Relaxed structures: Mn4AlGe

In Mn4AlGe, one Al atom in 4 was replaced by Zn, Ga or Sn. All runs used one cell of 24 atoms, in which the atoms and the lattice relaxed.

Mn4AlGe (Pmc21), spin-polarized, relaxed in HSE06 (doubtful: this method may have relaxed the cell to another structure than the given one):
{"group": "Pmc2_1", "cell": {"a": 4.228, "b": 8.482, "c": 5.454}, "sites": [["Al", "2a", 0, 0.3939, 0.114], ["Ge", "2b", 0.5, 0.1177, 0.7294], ["Mn", "2a", 0, 0.0472, 0.9999], ["Mn", "2a", 0, 0.2868, 0.5871], ["Mn", "2b", 0.5, 0.2127, 0.2527], ["Mn", "2b", 0.5, 0.4554, 0.8332]]}

Zn substituting for Al in Mn4AlGe (Pmc21), 1 in 4, spin-polarized, relaxed in r2SCAN (doubtful: the result may have an error that comes from the set-up or the analysis):
24
Lattice="4.2028 -0.0027 5.08 -4.2028 -0.0027 5.08 0 -8.001 0.0048" pbc="T T T"
Mn 0 -7.542 0.1
Mn 0 -2.169 0.454
Al 0 -4.791 0.558
Mn 0 -0.466 2.636
Mn 0 -5.825 2.983
Al 0 -3.203 3.113
Ge -2.1 -7.115 3.725
Ge 2.1 -7.115 3.725
Mn -2.105 -1.787 3.818
Mn 2.105 -1.787 3.818
Mn -2.098 -4.458 4.141
Mn 2.098 -4.458 4.141
Mn 0 -7.55 5.183
Mn 0 -2.198 5.521
Zn 0 -4.818 5.649
Ge -2.096 -0.894 6.258
Ge 2.096 -0.894 6.258
Mn -2.101 -6.215 6.359
Mn 2.101 -6.215 6.359
Mn -2.115 -3.535 6.683
Mn 2.115 -3.535 6.683
Mn 0 -0.467 7.716
Mn 0 -5.822 8.072
Al 0 -3.215 8.196

Zn substituting for Al in Mn4AlGe (Pmc21), 1 in 4, spin-polarized, relaxed in PBEsol (doubtful: it relaxed to a cell whose proportions differ from the given one's by over 8%):
24
Lattice="3.796 0.01 5.0684 -3.796 0.01 5.0684 0 -7.4417 -0.0149" pbc="T T T"
Mn 0 -7.402 -0.001
Al 0 -4.833 0.379
Mn 0 -2.36 0.357
Mn 0 -0.028 2.542
Mn 0 -5.066 2.853
Al 0 -2.598 2.944
Ge -1.9 -6.285 3.847
Ge 1.9 -6.285 3.847
Mn -1.895 -1.312 3.922
Mn 1.895 -1.312 3.922
Mn -1.894 -3.764 4.213
Mn 1.894 -3.764 4.213
Mn 0 -7.398 5.07
Zn 0 -4.83 5.436
Mn 0 -2.361 5.428
Mn -1.889 -6.104 6.408
Mn 1.889 -6.104 6.408
Ge -1.897 -1.13 6.422
Ge 1.897 -1.13 6.422
Mn -1.898 -3.661 6.742
Mn 1.898 -3.661 6.742
Mn 0 -0.04 7.623
Mn 0 -5.057 7.896
Al 0 -2.595 8.023

Zn substituting for Al in Mn4AlGe (Pmc21), 1 in 4, spin-polarized, relaxed in HSE06:
24
Lattice="4.249 0.0429 5.461 -4.249 0.0429 5.461 0 -8.4575 -0.0669" pbc="T T T"
Mn 0 -2.407 0.494
Al 0 -5.118 0.564
Mn 0 -0.36 2.712
Mn 0 -5.99 3.151
Al 0 -3.278 3.342
Ge -2.12 -7.423 3.902
Ge 2.12 -7.423 3.902
Mn -2.127 -1.76 4.103
Mn 2.127 -1.76 4.103
Mn -2.107 -4.586 4.54
Mn 2.107 -4.586 4.54
Mn 0 -8.026 5.371
Mn 0 -2.42 5.95
Zn 0 -5.124 6.022
Ge -2.12 -0.951 6.708
Ge 2.12 -0.951 6.708
Mn -2.126 -6.62 6.751
Mn 2.126 -6.62 6.751
Mn -2.137 -3.804 7.281
Mn 2.137 -3.804 7.281
Mn 0 -0.313 8.174
Mn 0 -5.925 8.609
Al 0 -3.239 8.832
Mn 0 -7.968 10.83

Ga substituting for Al in Mn4AlGe (Pmc21), 1 in 4, spin-polarized, relaxed in r2SCAN (doubtful: the result may have an error that comes from the set-up or the analysis):
24
Lattice="4.1961 0.0018 5.0805 -4.1961 0.0018 5.0805 0 -8.0132 -0.0002" pbc="T T T"
Mn 0 -7.554 0.097
Mn 0 -2.172 0.468
Al 0 -4.798 0.559
Mn 0 -0.449 2.632
Mn 0 -5.829 2.978
Al 0 -3.191 3.085
Ge -2.102 -7.122 3.711
Ge 2.102 -7.122 3.711
Mn -2.099 -1.785 3.811
Mn 2.099 -1.785 3.811
Mn -2.08 -4.459 4.143
Mn 2.08 -4.459 4.143
Mn 0 -7.566 5.172
Mn 0 -2.198 5.519
Ga 0 -4.823 5.662
Ge -2.093 -0.895 6.253
Ge 2.093 -0.895 6.253
Mn -2.095 -6.224 6.351
Mn 2.095 -6.224 6.351
Mn -2.095 -3.548 6.686
Mn 2.095 -3.548 6.686
Mn 0 -0.453 7.714
Mn 0 -5.819 8.079
Al 0 -3.205 8.225

Ga substituting for Al in Mn4AlGe (Pmc21), 1 in 4, spin-polarized, relaxed in PBEsol (doubtful: it relaxed to a cell whose proportions differ from the given one's by over 8%):
24
Lattice="3.8032 0.0256 5.0732 -3.8032 0.0256 5.0732 0 -7.449 -0.038" pbc="T T T"
Mn 0 -7.407 -0.027
Mn 0 -2.363 0.339
Al 0 -4.837 0.388
Mn 0 -0.022 2.542
Mn 0 -5.07 2.872
Al 0 -2.595 2.932
Ge -1.92 -6.297 3.812
Ge 1.92 -6.297 3.812
Mn -1.896 -1.312 3.914
Mn 1.896 -1.312 3.914
Mn -1.899 -3.771 4.205
Mn 1.899 -3.771 4.205
Mn 0 -7.352 5.042
Mn 0 -2.327 5.416
Ga 0 -4.782 5.468
Mn -1.889 -6.094 6.387
Mn 1.889 -6.094 6.387
Ge -1.903 -1.11 6.414
Ge 1.903 -1.11 6.414
Mn -1.909 -3.635 6.742
Mn 1.909 -3.635 6.742
Mn 0 -0.025 7.625
Mn 0 -5.03 7.921
Al 0 -2.573 8.018

Ga substituting for Al in Mn4AlGe (Pmc21), 1 in 4, spin-polarized, relaxed in HSE06:
24
Lattice="4.2066 0.0203 5.4711 -4.2066 0.0203 5.4711 0 -8.4986 -0.0292" pbc="T T T"
Mn 0 -2.426 0.489
Al 0 -5.151 0.583
Mn 0 -0.361 2.726
Mn 0 -6.02 3.162
Al 0 -3.28 3.32
Ge -2.097 -7.476 3.956
Ge 2.097 -7.476 3.956
Mn -2.114 -1.777 4.113
Mn 2.114 -1.777 4.113
Mn -2.069 -4.598 4.554
Mn 2.069 -4.598 4.554
Mn 0 -8.11 5.431
Mn 0 -2.45 5.932
Ga 0 -5.164 6.09
Ge -2.096 -0.993 6.729
Ge 2.096 -0.993 6.729
Mn -2.093 -6.685 6.815
Mn 2.093 -6.685 6.815
Mn -2.108 -3.871 7.3
Mn 2.108 -3.871 7.3
Mn 0 -0.353 8.201
Mn 0 -6.009 8.667
Al 0 -3.307 8.873
Mn 0 -8.063 10.905

Sn substituting for Al in Mn4AlGe (Pmc21), 1 in 4, spin-polarized, relaxed in r2SCAN (doubtful: the result may have an error that comes from the set-up or the analysis):
24
Lattice="4.2349 -0.0136 5.1237 -4.2349 -0.0136 5.1237 0 -8.1283 0.021" pbc="T T T"
Mn 0 -7.694 0.111
Mn 0 -2.201 0.459
Al 0 -4.854 0.584
Mn 0 -0.456 2.657
Mn 0 -5.922 3.027
Al 0 -3.24 3.126
Ge -2.114 -7.253 3.765
Ge 2.114 -7.253 3.765
Mn -2.112 -1.826 3.848
Mn 2.112 -1.826 3.848
Mn -2.168 -4.518 4.145
Mn 2.168 -4.518 4.145
Mn 0 -7.723 5.256
Mn 0 -2.195 5.591
Sn 0 -4.921 5.708
Ge -2.121 -0.921 6.303
Ge 2.121 -0.921 6.303
Mn -2.185 -6.349 6.443
Mn 2.185 -6.349 6.443
Mn -2.161 -3.581 6.747
Mn 2.161 -3.581 6.747
Mn 0 -0.499 7.79
Mn 0 -5.983 8.221
Al 0 -3.258 8.28

Sn substituting for Al in Mn4AlGe (Pmc21), 1 in 4, spin-polarized, relaxed in PBEsol (doubtful: it relaxed to a cell whose proportions differ from the given one's by over 8%):
24
Lattice="3.8159 0.0102 5.1276 -3.8159 0.0102 5.1276 0 -7.5328 -0.0152" pbc="T T T"
Mn 0 -7.478 0
Mn 0 -2.404 0.31
Al 0 -4.892 0.422
Mn 0 -0.045 2.595
Mn 0 -5.133 2.901
Al 0 -2.618 2.984
Ge -1.934 -6.401 3.876
Ge 1.934 -6.401 3.876
Mn -1.92 -1.33 3.948
Mn 1.92 -1.33 3.948
Mn -1.948 -3.8 4.222
Mn 1.948 -3.8 4.222
Mn 0 -7.48 5.113
Mn 0 -2.3 5.459
Sn 0 -4.858 5.567
Mn -1.952 -6.239 6.52
Mn 1.952 -6.239 6.52
Ge -1.929 -1.156 6.474
Ge 1.929 -1.156 6.474
Mn -1.962 -3.665 6.829
Mn 1.962 -3.665 6.829
Mn 0 -0.057 7.698
Mn 0 -5.106 8.114
Al 0 -2.616 8.062

Sn substituting for Al in Mn4AlGe (Pmc21), 1 in 4, spin-polarized, relaxed in HSE06 (doubtful: it relaxed to a cell whose proportions differ from the given one's by over 8%):
24
Lattice="4.2108 -0.0449 5.5059 -4.2108 -0.0449 5.5059 0 -8.5952 0.071" pbc="T T T"
Mn 0 -2.499 0.484
Al 0 -5.241 0.657
Mn 0 -0.389 2.746
Mn 0 -6.118 3.26
Al 0 -3.348 3.406
Ge -2.104 -7.626 4.101
Ge 2.104 -7.626 4.101
Mn -2.111 -1.835 4.152
Mn 2.111 -1.835 4.152
Mn -2.163 -4.63 4.583
Mn 2.163 -4.63 4.583
Mn 0 -8.317 5.573
Mn 0 -2.492 6.014
Sn 0 -5.314 6.142
Ge -2.116 -1.084 6.779
Ge 2.116 -1.084 6.779
Mn -2.154 -6.89 7
Mn 2.154 -6.89 7
Mn -2.153 -3.965 7.386
Mn 2.153 -3.965 7.386
Mn 0 -0.457 8.253
Mn 0 -6.223 8.847
Al 0 -3.416 8.893
Mn 0 -8.347 11.074
